Relaxed point defects in BiYS2Se (R3m)

Each is one defect in a periodic cell, named by the atoms that it adds and removes. Nearby atoms may have rearranged, and its site needn't be the most stable one. Unless it was free, the lattice is the bulk crystal's, which may come from another functional.

One interstitial Bi atom (Bi11S20Se10Y10, charge +3), relaxed in r2SCAN+rVV10:
51
Lattice="-10.0826 3.4927 0 -4.0331 -4.657 -9.3904 -6.0496 -5.8212 9.3904" pbc="T T T"
Bi -12.11 -2.459 -7.536
Bi -8.189 -2.22 -7.513
Se -6.103 -3.467 -6.069
Se -12.118 -0.032 -6.111
Se -14.052 -3.514 -5.819
Se -10.096 -3.426 -5.841
Bi -4.036 -2.335 -4.351
S -16.144 -4.618 -3.054
S -12.116 -4.591 -3.024
S -8.051 -4.636 -3.027
S -10.055 -1.185 -2.97
S -5.925 -1.262 -2.753
S -2.134 -1.27 -2.768
S -14.092 -1.003 -2.75
Y -18.157 -5.822 -1.814
Y -14.138 -5.794 -1.812
Y -10.099 -5.813 -1.817
Y -6.112 -5.842 -1.72
Y -12.011 -2.352 -1.662
Y -8.113 -2.404 -1.652
Y -9.992 1.095 -1.681
Y -4.02 -2.317 -1.045
S -16.113 -6.954 -0.07
S -8.08 -6.988 -0.091
S -12.121 -6.95 -0.099
S -14.153 -3.494 -0.041
S -10.074 -3.53 -0.016
S -7.983 -0.014 -0.03
S -6.119 -3.581 0.097
S -11.975 -0.065 0.125
S -4.007 0.13 0.076
Bi -10.117 -8.149 1.533
Bi -16.089 -4.578 1.861
Bi -12.195 -4.608 1.877
Bi -7.974 -4.621 1.975
Bi -1.95 -1.256 1.998
Bi -14.082 -1.192 2.116
Bi -10.028 -1.241 2.06
Bi -6.019 -1.14 2.112
Se -10.127 -5.802 3.322
Se -14.156 -5.759 3.507
Se -6.059 -5.86 3.59
Se -12.055 -2.387 3.598
Se -8.003 -2.368 3.637
Se -3.97 -2.325 3.618
S -10.094 -3.499 6.341
S -14.109 -3.536 6.39
S -6.086 -3.511 6.354
Y -12.067 -4.589 7.692
Y -8.101 -4.593 7.657
S -6.055 -5.827 9.292

S in place of one Y atom (Bi10S21Se10Y9, charge +1), loosely relaxed in r2SCAN+rVV10:
50
Lattice="-10.0826 3.4927 0 -4.0331 -4.657 -9.3904 -6.0496 -5.8212 9.3904" pbc="T T T"
Bi -12.072 -2.311 -7.457
Bi -8.05 -2.337 -7.398
Se -12.066 -0.004 -5.86
Se -14.099 -3.501 -5.842
Se -10.072 -3.477 -5.841
Se -5.979 -3.517 -5.812
S -8.079 -4.656 -2.974
S -14.184 -1.221 -2.973
S -10.096 -1.092 -2.971
S -6.067 -1.073 -2.974
S -16.486 -4.882 -2.866
S -12.103 -4.73 -2.939
S -18.134 -5.833 -1.967
Y -4.065 -2.345 -1.754
Y -12.116 -2.338 -1.747
Y -8.076 -2.282 -1.739
Y -14.07 -5.901 -1.61
Y -10.034 -5.778 -1.627
Y -6.111 -5.781 -1.627
Y -10.153 1.179 -1.617
S -14.137 -3.522 -0.07
S -8.06 0.045 -0.053
S -12.047 -7.016 -0.035
S -10.071 -3.477 -0.046
S -6.056 -3.474 -0.037
S -12.118 -0.014 -0.043
S -4.017 -0.016 -0.019
S -15.974 -7.08 0.099
S -8.065 -6.824 0.08
S -0.134 -0.099 0.108
Bi -16.144 -4.67 1.895
Bi -8.083 -4.671 1.926
Bi -14.145 -1.149 1.949
Bi -10.057 -8.183 1.967
Bi -12.088 -4.663 1.953
Bi -6.069 -1.167 2.005
Bi -1.991 -1.15 1.981
Bi -10.07 -1.147 1.964
Se -14.116 -5.779 3.527
Se -10.088 -5.823 3.52
Se -6.061 -5.844 3.494
Se -12.096 -2.326 3.505
Se -4.101 -2.372 3.55
Se -8.076 -2.284 3.564
S -8.063 -6.983 6.416
S -10.012 -3.517 6.445
S -5.677 -3.719 6.534
S -14.109 -3.076 6.514
Y -8.055 -4.738 7.777
Y -12.02 -4.624 7.767

S in place of one Y atom (Bi10S21Se10Y9, charge -1), loosely relaxed in r2SCAN+rVV10:
50
Lattice="-10.0826 3.4927 0 -4.0331 -4.657 -9.3904 -6.0496 -5.8212 9.3904" pbc="T T T"
Bi -12.078 -2.317 -7.485
Bi -8.058 -2.341 -7.427
Se -14.071 -3.486 -5.854
Se -12.066 -0.012 -5.882
Se -10.084 -3.478 -5.846
Se -5.954 -3.527 -5.825
S -16.163 -4.812 -2.965
S -8.067 -4.663 -2.952
S -12.137 -4.658 -2.901
S -14.159 -1.209 -2.916
S -10.081 -1.117 -2.92
S -6.059 -1.134 -2.922
Y -10.082 -5.851 -1.684
Y -6.103 -5.867 -1.658
Y -12.104 -2.323 -1.674
Y -8.069 -2.327 -1.689
Y -4.039 -2.347 -1.69
Y -14.091 -5.887 -1.615
Y -10.085 1.214 -1.645
S -12.073 -7.005 0.031
S -14.12 -3.51 -0.008
S -10.073 -3.477 0.003
S -6.053 -3.513 0.001
S -12.105 0.007 -0.018
S -8.072 -0.002 -0.001
S -4.019 -0.036 0.028
S -15.961 -7.094 0.131
S -8.061 -6.839 0.09
S -0.125 -0.09 0.11
Bi -10.064 -8.196 1.93
Bi -16.144 -4.674 1.882
Bi -8.075 -4.698 1.919
Bi -12.093 -4.671 1.976
Bi -14.123 -1.152 2.006
Bi -10.049 -1.165 1.992
Bi -6.057 -1.191 2.047
Bi -1.971 -1.15 1.959
Se -10.085 -5.853 3.523
Se -6.059 -5.864 3.514
Se -14.126 -5.808 3.522
Se -12.087 -2.336 3.543
Se -4.076 -2.367 3.591
Se -8.09 -2.291 3.589
S -6.261 -3.387 6.337
S -8.066 -7.01 6.434
S -14.012 -3.41 6.435
S -10.085 -3.524 6.479
S -14.05 -1.226 6.592
Y -8.027 -4.68 7.715
Y -12.042 -4.661 7.801

S in place of one Y atom (Bi10S21Se10Y9, charge -3), loosely relaxed in r2SCAN+rVV10:
50
Lattice="-10.0826 3.4927 0 -4.0331 -4.657 -9.3904 -6.0496 -5.8212 9.3904" pbc="T T T"
Bi -12.065 -2.312 -7.57
Bi -8.091 -2.365 -7.434
Se -10.128 -3.479 -5.854
Se -14.02 -3.44 -5.926
Se -12.091 -0.025 -5.927
Se -5.952 -3.56 -5.806
S -15.587 -4.319 -3.587
S -8.1 -4.705 -2.937
S -10.111 -1.201 -2.91
S -6.084 -1.219 -2.896
S -2.086 -1.198 -2.934
S -14.135 -1.149 -2.86
S -12.102 -4.648 -2.849
S -16.849 -5.04 -2.081
Y -14.275 -5.803 -1.752
Y -6.112 -5.958 -1.703
Y -10.116 -5.938 -1.688
Y -8.101 -2.385 -1.669
Y -10.078 1.192 -1.705
Y -12.124 -2.332 -1.645
Y -4.064 -2.341 -1.615
S -12.149 -7.002 0.024
S -14.117 -3.509 0.013
S -6.095 -3.537 0.046
S -8.11 -0.057 0.029
S -12.146 -0.023 0.049
S -10.093 -3.485 0.059
S -0.177 -0.094 0.115
S -4.066 -0.039 0.056
S -15.938 -7.179 0.177
S -8.143 -6.746 0.217
Bi -16.182 -4.673 1.843
Bi -10.122 -8.198 1.911
Bi -2.006 -1.151 1.942
Bi -12.143 -4.695 1.968
Bi -8.115 -4.704 1.998
Bi -14.147 -1.161 2.011
Bi -10.074 -1.191 2.013
Bi -6.102 -1.21 2.059
Se -6.083 -5.912 3.538
Se -14.188 -5.817 3.508
Se -10.155 -5.882 3.553
Se -12.136 -2.367 3.566
Se -4.117 -2.392 3.611
Se -8.124 -2.259 3.662
S -14.163 -3.65 6.432
S -10.165 -3.514 6.449
S -6.261 -3.447 6.383
Y -12.199 -4.651 7.695
Y -8.074 -4.649 7.675

S in place of one Y atom (Bi10S21Se10Y9, charge -2, atomic moments summing to 0.7 μB), loosely relaxed in r2SCAN+rVV10:
50
Lattice="-10.0826 3.4927 0 -4.0331 -4.657 -9.3904 -6.0496 -5.8212 9.3904" pbc="T T T"
Bi -12.062 -2.306 -7.551
Bi -8.086 -2.366 -7.426
Se -14.038 -3.451 -5.931
Se -12.104 -0.029 -5.895
Se -5.959 -3.564 -5.81
Se -10.127 -3.483 -5.845
S -15.573 -4.318 -3.547
S -12.123 -4.667 -2.861
S -8.116 -4.688 -2.946
S -14.164 -1.169 -2.868
S -10.127 -1.184 -2.913
S -6.086 -1.209 -2.904
S -2.076 -1.199 -2.942
S -16.889 -5.085 -2.174
Y -14.238 -5.86 -1.724
Y -10.117 -5.916 -1.671
Y -6.15 -5.892 -1.679
Y -8.111 -2.363 -1.674
Y -10.079 1.2 -1.699
Y -12.137 -2.34 -1.649
Y -4.064 -2.343 -1.633
S -12.153 -6.996 0.026
S -14.176 -3.54 -0.014
S -10.107 -3.488 0.048
S -6.099 -3.528 0.03
S -12.14 -0.033 0.039
S -8.1 -0.047 0.029
S -4.058 -0.038 0.047
S -0.168 -0.101 0.11
S -15.941 -7.17 0.171
S -8.113 -6.755 0.195
Bi -10.114 -8.212 1.927
Bi -16.172 -4.673 1.902
Bi -2.013 -1.151 1.927
Bi -12.144 -4.7 1.974
Bi -8.108 -4.694 1.996
Bi -14.157 -1.162 1.998
Bi -10.083 -1.199 2
Bi -6.104 -1.198 2.055
Se -10.153 -5.881 3.542
Se -14.172 -5.826 3.533
Se -6.084 -5.895 3.554
Se -12.142 -2.355 3.56
Se -4.113 -2.398 3.594
Se -8.124 -2.262 3.651
S -14.14 -3.573 6.447
S -10.137 -3.53 6.445
S -6.194 -3.46 6.418
Y -12.176 -4.655 7.705
Y -8.054 -4.668 7.689

Se in place of one Y atom (Bi10S20Se11Y9, charge +1), loosely relaxed in r2SCAN+rVV10:
50
Lattice="-10.0826 3.4927 0 -4.0331 -4.657 -9.3904 -6.0496 -5.8212 9.3904" pbc="T T T"
Bi -12.08 -2.327 -7.443
Bi -8.056 -2.344 -7.399
Se -12.074 -0.013 -5.856
Se -14.107 -3.514 -5.847
Se -10.076 -3.497 -5.844
Se -6.004 -3.522 -5.822
S -8.077 -4.666 -2.976
S -14.173 -1.222 -2.967
S -10.093 -1.115 -2.967
S -6.07 -1.102 -2.97
S -16.399 -4.839 -2.888
S -12.108 -4.733 -2.946
Se -18.14 -5.83 -1.834
Y -4.06 -2.351 -1.743
Y -12.111 -2.35 -1.739
Y -8.077 -2.306 -1.728
Y -14.078 -5.896 -1.621
Y -10.043 -5.789 -1.642
Y -6.102 -5.795 -1.641
Y -10.145 1.168 -1.637
S -14.13 -3.523 -0.052
S -12.056 -7.018 -0.028
S -10.077 -3.491 -0.033
S -6.052 -3.489 -0.029
S -12.113 -0.027 -0.031
S -8.062 0.025 -0.043
S -4.021 -0.027 -0.007
S -16.011 -7.073 0.075
S -8.064 -6.876 0.055
S -0.106 -0.09 0.081
Bi -16.139 -4.68 1.917
Bi -8.081 -4.677 1.934
Bi -14.138 -1.165 1.949
Bi -10.063 -8.187 1.971
Bi -12.089 -4.672 1.956
Bi -10.077 -1.162 1.959
Bi -6.067 -1.179 1.989
Bi -1.996 -1.165 1.971
Se -14.111 -5.796 3.537
Se -10.084 -5.834 3.526
Se -6.061 -5.847 3.501
Se -4.076 -2.366 3.538
Se -12.098 -2.334 3.511
Se -8.073 -2.316 3.554
S -8.07 -6.995 6.415
S -10.021 -3.522 6.445
S -5.771 -3.672 6.508
S -14.111 -3.194 6.499
Y -12.032 -4.644 7.749
Y -8.063 -4.74 7.764

Se in place of one Y atom (Bi10S20Se11Y9, charge -3), loosely relaxed in r2SCAN+rVV10:
50
Lattice="-10.0826 3.4927 0 -4.0331 -4.657 -9.3904 -6.0496 -5.8212 9.3904" pbc="T T T"
S -4.338 -4.706 -9.163
Bi -12.087 -2.281 -7.566
Bi -8.039 -2.361 -7.483
Se -14.019 -3.423 -5.865
Se -10.113 -3.418 -5.892
Se -12.052 -0.006 -5.908
Se -5.916 -3.485 -5.756
S -15.962 -4.507 -3.039
S -12.06 -4.587 -2.875
S -8.065 -4.624 -2.938
S -10.105 -1.158 -2.889
S -6.028 -1.168 -2.894
S -14.09 -1.104 -2.87
Y -10.065 -5.881 -1.697
Y -6.052 -5.854 -1.704
Y -14.163 -5.749 -1.741
Y -8.065 -2.306 -1.682
Y -10.019 1.279 -1.699
Y -12.097 -2.28 -1.624
Y -4.016 -2.282 -1.627
S -12.062 -6.95 0.041
S -14.097 -3.468 0.043
S -12.092 0.048 0.043
S -8.084 0.003 0.007
S -4.086 0.001 0.021
S -8.027 -6.812 0.115
S -10.061 -3.453 0.053
S -6.052 -3.457 0.058
S -15.825 -7.031 0.191
Bi -10.088 -8.167 1.939
Bi -16.138 -4.651 1.866
Bi -8.063 -4.675 1.945
Bi -12.086 -4.637 1.968
Bi -6.055 -1.178 2.041
Bi -14.127 -1.108 2.033
Bi -10.058 -1.133 1.998
Bi -2.008 -1.106 2.047
Se -14.113 -5.868 3.457
Se -10.088 -5.817 3.544
Se -6.058 -5.848 3.538
Se -12.09 -2.295 3.571
Se -8.104 -2.261 3.606
Se -4.158 -2.373 3.675
S -14.138 -4.186 5.824
S -6.27 -3.372 6.378
S -8.074 -6.957 6.452
S -10.143 -3.47 6.454
Se -14.136 -2.512 7.299
Y -12.196 -4.55 7.684
Y -8.059 -4.595 7.691

Se in place of one Y atom (Bi10S20Se11Y9, charge -2, atomic moments summing to 0.7 μB), loosely relaxed in r2SCAN+rVV10:
50
Lattice="-10.0826 3.4927 0 -4.0331 -4.657 -9.3904 -6.0496 -5.8212 9.3904" pbc="T T T"
S -4.295 -4.732 -9.171
Bi -8.051 -2.359 -7.479
Bi -12.086 -2.287 -7.483
Se -10.091 -3.433 -5.856
Se -12.062 0.021 -5.877
Se -5.944 -3.484 -5.775
Se -14.05 -3.438 -5.832
S -16.02 -4.555 -3.002
S -12.059 -4.62 -2.876
S -8.065 -4.613 -2.94
S -14.106 -1.123 -2.882
S -10.108 -1.138 -2.894
S -6.035 -1.147 -2.897
Y -10.045 -5.875 -1.69
Y -6.066 -5.856 -1.699
Y -14.162 -5.757 -1.72
Y -8.071 -2.298 -1.675
Y -10.078 1.268 -1.686
Y -12.099 -2.295 -1.64
Y -4.028 -2.296 -1.639
S -12.064 -6.961 0.029
S -14.102 -3.47 0.033
S -10.06 -3.45 0.049
S -6.054 -3.447 0.048
S -12.093 0.04 0.025
S -4.062 0.013 0.014
S -8.075 0.067 -0.014
S -8.036 -6.807 0.123
S -15.883 -7.069 0.159
Bi -10.089 -8.162 1.943
Bi -8.074 -4.665 1.937
Bi -16.157 -4.648 1.867
Bi -12.083 -4.632 1.958
Bi -6.053 -1.171 2.042
Bi -14.131 -1.106 2.014
Bi -10.056 -1.122 1.997
Bi -2.006 -1.117 2.04
Se -14.12 -5.844 3.456
Se -10.09 -5.817 3.536
Se -6.058 -5.848 3.521
Se -12.087 -2.292 3.556
Se -8.095 -2.251 3.598
Se -4.148 -2.366 3.656
S -14.126 -4.17 5.884
S -8.085 -6.958 6.441
S -10.096 -3.469 6.447
S -6.161 -3.441 6.41
Se -14.167 -2.417 7.206
Y -12.113 -4.563 7.697
Y -8.038 -4.616 7.708

Se in place of one Bi atom (Bi9S20Se11Y10, charge +1), loosely relaxed in r2SCAN+rVV10:
50
Lattice="-10.0826 3.4927 0 -4.0331 -4.657 -9.3904 -6.0496 -5.8212 9.3904" pbc="T T T"
Bi -8.055 -2.379 -7.4
Bi -12.063 -2.304 -7.376
Se -14.114 -3.479 -5.862
Se -10.069 -3.549 -5.846
Se -6.042 -3.539 -5.847
Se -12.048 0.043 -5.841
S -8.058 -4.7 -2.996
S -12.102 -4.642 -2.955
S -14.12 -1.168 -2.953
S -6.048 -1.156 -2.962
S -16.152 -4.651 -2.942
S -10.094 -1.174 -2.944
Y -18.161 -5.812 -1.691
Y -14.118 -5.796 -1.705
Y -10.087 -5.828 -1.722
Y -6.044 -5.817 -1.676
Y -8.056 -2.358 -1.741
Y -12.119 -2.319 -1.682
Y -4.041 -2.335 -1.695
Y -10.11 1.163 -1.711
S -8.07 -6.993 0.008
S -16.132 -6.949 0.03
S -12.094 -6.949 0.026
S -14.103 -3.501 0.029
S -10.036 -3.512 0.014
S -6.056 -3.488 0.01
S -12.086 0.009 0.01
S -8.061 -0.041 0.042
S -4.039 -0.001 0.002
S -0.047 -0.021 0.032
Bi -16.081 -4.68 1.884
Bi -12.149 -4.703 1.884
Bi -8.096 -4.6 1.877
Bi -6.107 -1.212 1.892
Bi -1.964 -1.175 1.884
Bi -10.114 -1.089 1.889
Bi -10.064 -8.132 2
Se -14.127 -1.166 2.254
Se -14.11 -5.834 3.521
Se -10.077 -5.777 3.516
Se -5.857 -5.705 3.491
Se -4.04 -2.559 3.493
Se -8.125 -2.313 3.497
Se -12.3 -2.215 3.491
S -8.074 -6.974 6.406
S -10.117 -3.472 6.41
S -6.077 -3.507 6.441
S -14.123 -3.493 6.463
Y -12.101 -4.658 7.686
Y -8.098 -4.655 7.677

Y in place of one S atom (Bi10S19Se10Y11, charge +1), relaxed in r2SCAN+rVV10:
50
Lattice="-10.0826 3.4927 0 -4.0331 -4.657 -9.3904 -6.0496 -5.8212 9.3904" pbc="T T T"
Bi -12.314 -2.282 -7.923
Bi -8.101 -2.116 -7.537
Bi -6.493 -4.492 -6.655
Se -10.19 -3.435 -6.251
Se -14.195 -3.371 -6.122
Se -12.283 -0.038 -6.097
Y -12.069 -2.435 -4.474
S -16.143 -4.565 -3.139
S -8.077 -4.589 -3.07
Se -14.031 -1.108 -2.996
S -10.287 -1.258 -2.86
S -6.019 -1.149 -2.858
S -12.157 -4.476 -2.838
Y -18.235 -5.75 -1.964
Y -14.269 -5.801 -1.766
Y -10.056 -5.783 -1.737
Y -6.138 -5.837 -1.733
Y -8.067 -2.336 -1.702
Y -10.233 1.223 -1.738
Y -4.008 -2.21 -1.491
Y -12.16 -2.288 -1.098
S -16.328 -6.876 -0.257
S -8.062 -6.95 -0.159
S -12.132 -6.891 -0.125
S -8.175 0.023 -0.141
S -14.281 -3.564 0.004
S -10.027 -3.53 0.046
S -6.113 -3.522 -0.011
S -12.118 0.1 0.092
S -3.729 0.029 0.273
Bi -10.388 -8.266 1.719
Bi -16.195 -4.653 1.901
Bi -6.103 -1.353 1.939
Bi -8.193 -4.79 2.014
Bi -10.1 -1.128 2.011
Bi -12.139 -4.644 2.101
Bi -14.182 -1.114 2.088
Se -8.14 -2.398 3.547
Se -10.222 -5.951 3.555
Se -6.148 -5.913 3.554
Se -14.199 -5.753 3.607
Se -4.209 -2.377 3.56
Se -12.114 -2.276 3.604
S -14.265 -3.517 6.291
S -6.188 -3.371 6.305
S -8.201 -6.953 6.392
S -10.189 -3.481 6.388
Y -12.266 -4.56 7.596
Y -8.129 -4.588 7.602
S -6.053 -5.686 9.132

Y in place of one S atom (Bi10S19Se10Y11, charge +3), loosely relaxed in r2SCAN+rVV10:
50
Lattice="-10.0826 3.4927 0 -4.0331 -4.657 -9.3904 -6.0496 -5.8212 9.3904" pbc="T T T"
Bi -8.053 -2.447 -7.247
Bi -12.165 -2.313 -7.16
Se -14.202 -3.478 -5.756
Se -10.058 -3.581 -5.699
Se -6.006 -3.63 -5.71
Se -12.079 -0.005 -5.632
S -10.145 -1.274 -3.007
S -12.146 -4.766 -2.903
S -8.139 -4.727 -2.923
S -14.183 -1.204 -2.917
S -6.11 -1.131 -2.922
S -16.362 -4.8 -2.626
S -9.989 -8.345 -2.496
Y -12.177 -2.412 -1.701
Y -8.106 -2.373 -1.697
Y -4.089 -2.334 -1.699
Y -10.198 0.937 -1.709
Y -14.11 -5.881 -1.561
Y -10.113 -5.802 -1.554
Y -6.119 -5.784 -1.615
Y -6.096 1.114 -1.547
Y -18.127 -5.798 -0.85
S -14.168 -3.56 0.01
S -6.102 -3.475 -0.008
S -12.115 -0.042 -0.017
S -8.171 -0.039 0.048
S -12.144 -7.051 0.092
S -10.115 -3.5 0.068
S -4.059 -0.007 0.065
S -16.023 -7.08 0.243
S -8.066 -6.838 0.206
Bi -14.175 -1.13 1.665
Bi -1.675 -0.958 1.78
Bi -12.146 -4.774 1.998
Bi -8.229 -4.55 2.004
Bi -10.085 -1.081 1.986
Bi -6.146 -1.171 2.062
Bi -10.098 -8.283 2.176
Bi -16.069 -4.756 2.151
Se -4.081 -2.416 3.419
Se -12.189 -2.328 3.446
Se -6.101 -5.799 3.459
Se -10.117 -5.758 3.614
Se -8.156 -2.26 3.642
Se -14.075 -5.878 3.699
Y -14.213 -1.173 5.181
S -10.242 -3.486 6.458
S -8.054 -6.952 6.551
S -14.253 -3.294 6.879
Y -8.321 -4.63 7.736

Y in place of one S atom (Bi10S19Se10Y11, charge +5), relaxed in r2SCAN+rVV10:
50
Lattice="-10.0826 3.4927 0 -4.0331 -4.657 -9.3904 -6.0496 -5.8212 9.3904" pbc="T T T"
Bi -11.962 -2.445 -7.313
Bi -7.946 -2.351 -7.2
Bi -5.917 -5.895 -7.145
Se -11.954 -0.058 -5.778
Se -13.984 -3.606 -5.713
Se -9.945 -3.572 -5.701
Se -5.912 -3.507 -5.684
S -12.067 -4.732 -3.053
S -14.043 -1.185 -3.072
S -16.09 -4.775 -2.995
S -8.02 -4.69 -3.027
S -10.021 -1.095 -3.009
S -5.942 -1.104 -3.011
Y -5.976 -5.853 -1.83
Y -10.055 -5.812 -1.777
Y -12.049 -2.384 -1.832
Y -4.016 -2.413 -1.754
Y -7.994 -2.325 -1.816
Y -14.03 -5.842 -1.689
Y -18.021 -5.683 -1.532
Y -5.752 0.962 -1.451
Y -10.156 0.964 -1.442
S -16.118 -7.094 -0.092
S -7.99 -6.992 -0.073
S -14.022 -3.52 -0.052
S -10.005 -3.511 -0.098
S -5.969 -3.535 -0.095
S -7.959 0.016 -0.073
S -12.081 -0.096 0.003
S -9.785 3.335 0.041
S -12 -6.89 0.077
S -3.97 -0.179 0.152
Bi -8.035 -4.624 1.529
Bi -12.144 -4.591 1.842
Bi -16.072 -4.795 1.909
Bi -14.038 -1.141 1.907
Bi -10.108 -1.183 1.987
Bi -9.934 -8.259 2.079
Bi -5.883 -1.181 2.059
Se -5.974 -5.894 3.338
Se -10.033 -5.817 3.344
Se -8.039 -2.423 3.41
Se -12.085 -2.333 3.545
Se -14.039 -5.76 3.575
Se -3.965 -2.409 3.659
Y -7.993 -4.795 5.04
S -7.926 -6.89 6.637
S -9.808 -3.674 6.633
S -6.1 -3.689 6.574
Y -7.908 -4.692 8.39

Y in place of one S atom (Bi10S19Se10Y11, charge -1), relaxed in r2SCAN+rVV10:
50
Lattice="-10.0826 3.4927 0 -4.0331 -4.657 -9.3904 -6.0496 -5.8212 9.3904" pbc="T T T"
Bi -7.961 -2.612 -7.13
Bi -12.243 -2.394 -7.125
Se -9.946 -3.726 -5.608
Se -12.089 -0.037 -5.624
Se -14.126 -3.565 -5.549
Se -6.074 -3.532 -5.519
S -10.143 -1.273 -2.966
S -14.233 -1.228 -2.905
S -2.103 -1.164 -2.918
S -6.17 -1.12 -2.869
S -12.14 -4.833 -2.828
S -8.156 -4.734 -2.837
S -16.379 -4.833 -2.701
Y -12.191 -2.424 -1.718
Y -4.131 -2.334 -1.672
Y -10.208 1.041 -1.704
Y -6.15 -5.86 -1.605
Y -8.145 -2.358 -1.629
Y -14.16 -5.908 -1.524
Y -10.125 -5.845 -1.489
Y -6.128 1.139 -1.529
Y -18.288 -5.902 -0.928
S -12.181 -0.163 -0.113
S -14.205 -3.577 -0.017
S -6.113 -3.525 -0.022
S -4.193 -0.025 0.006
S -12.156 -7.037 0.123
S -10.147 -3.528 0.062
S -8.172 -0.047 0.05
S -16.114 -7.053 0.218
S -8.092 -6.926 0.183
Bi -0.515 -0.354 0.594
Bi -14.122 -1.098 1.615
Bi -12.172 -4.768 2.021
Bi -8.276 -4.557 2.038
Bi -16.146 -4.806 2.103
Bi -6.041 -1.183 2.086
Bi -10.111 -0.901 2.106
Bi -10.219 -8.337 2.264
Se -3.865 -2.391 3.282
Se -6.118 -5.805 3.434
Se -12.205 -2.294 3.435
Se -8.129 -2.287 3.623
Se -14.136 -5.876 3.665
Se -10.189 -5.602 3.69
Y -14.235 -1.092 5.081
S -10.231 -3.495 6.521
S -14.234 -3.316 6.643
S -6.01 -3.623 6.704
Y -8.268 -4.697 7.797

Y in place of one S atom (Bi10S19Se10Y11, charge -3), relaxed in r2SCAN+rVV10:
50
Lattice="-10.0826 3.4927 0 -4.0331 -4.657 -9.3904 -6.0496 -5.8212 9.3904" pbc="T T T"
Bi -13.568 -1.616 -8.748
Bi -7.539 -2.569 -7.14
Bi -5.913 -5.482 -7.012
Se -9.798 -3.49 -5.927
Se -13.988 -3.599 -5.622
Se -11.869 -0.009 -5.558
Se -5.608 -3.353 -5.321
S -10.052 -1.278 -3.027
S -6.018 -1.157 -2.995
S -16.003 -4.772 -2.871
S -12.013 -4.772 -2.926
S -7.991 -4.811 -2.936
S -14.049 -1.3 -2.923
S -1.951 -1.027 -2.634
Y -8.022 -2.407 -1.769
Y -12.032 -2.419 -1.677
Y -4.064 -2.427 -1.72
Y -9.993 0.967 -1.668
Y -10.029 -5.866 -1.61
Y -5.987 -5.928 -1.643
Y -17.933 -5.893 -1.526
Y -13.992 -5.87 -1.522
Y -6.068 1.06 -1.49
S -6.01 -3.599 -0.089
S -10.017 -3.528 -0.09
S -8.043 -0.23 -0.093
S -15.931 -7.063 0.041
S -7.984 -7.02 0.011
S -14.005 -3.536 0.026
S -4.277 -0.38 -0.01
S -12.076 -0.082 -0.034
S -11.935 -6.824 0.157
Bi -8.114 -4.599 1.698
Bi -14.074 -1.008 1.979
Bi -16.095 -4.979 2.1
Bi -12.2 -4.516 2.068
Bi -5.975 -1.069 2.084
Bi -10.107 -0.877 2.085
Bi -9.752 -8.358 2.188
Se -6.096 -5.804 3.338
Se -10.023 -5.618 3.522
Se -8.132 -2.391 3.508
Se -12.136 -2.197 3.594
Se -4.195 -2.443 3.703
Se -14.064 -5.473 3.78
Y -7.952 -4.697 5.228
S -14.072 -3.522 6.578
S -9.857 -3.688 6.793
S -6.141 -3.731 6.843
Y -8.093 -4.767 8.681

Y in place of one S atom (Bi10S19Se10Y11, charge +2, atomic moments summing to 0.7 μB), loosely relaxed in r2SCAN+rVV10:
50
Lattice="-10.0826 3.4927 0 -4.0331 -4.657 -9.3904 -6.0496 -5.8212 9.3904" pbc="T T T"
Bi -12.238 -2.215 -7.905
Bi -7.687 -2.319 -7.452
Bi -6.374 -5.489 -7.412
Se -10.111 -3.406 -6.222
Se -14.21 -3.343 -6.052
Se -12.298 -0.03 -6.041
Y -12.007 -2.439 -4.432
S -16.204 -4.583 -3.057
S -8.108 -4.601 -3.037
Se -14.07 -1.178 -2.998
S -6.108 -1.148 -2.997
S -12.164 -4.498 -2.793
S -10.282 -1.23 -2.816
Y -18.245 -5.752 -1.812
Y -14.288 -5.777 -1.723
Y -10.046 -5.781 -1.701
Y -6.18 -5.825 -1.688
Y -8.071 -2.335 -1.706
Y -4.086 -2.209 -1.667
Y -10.222 1.258 -1.735
Y -12.188 -2.287 -1.105
S -16.25 -6.905 -0.129
S -12.132 -6.925 -0.101
S -8.176 0.011 -0.104
S -4.07 0.096 -0.052
S -8.1 -6.939 -0.043
S -6.102 -3.477 -0.018
S -14.291 -3.526 0.078
S -10.041 -3.494 0.08
S -12.166 0.139 0.062
Bi -10.457 -8.034 1.906
Bi -6.193 -1.221 1.861
Bi -16.164 -4.689 1.971
Bi -8.115 -4.72 1.997
Bi -10.136 -1.128 1.997
Bi -12.17 -4.594 2.136
Bi -14.211 -1.091 2.074
Se -8.121 -2.3 3.537
Se -4.183 -2.207 3.536
Se -6.098 -5.86 3.588
Se -14.163 -5.84 3.591
Se -10.15 -5.816 3.578
Se -12.155 -2.237 3.614
S -8.174 -6.956 6.331
S -6.129 -3.371 6.325
S -14.243 -3.467 6.376
S -10.196 -3.406 6.353
Y -8.145 -4.585 7.525
Y -12.204 -4.606 7.603
S -6.19 -5.715 9.257
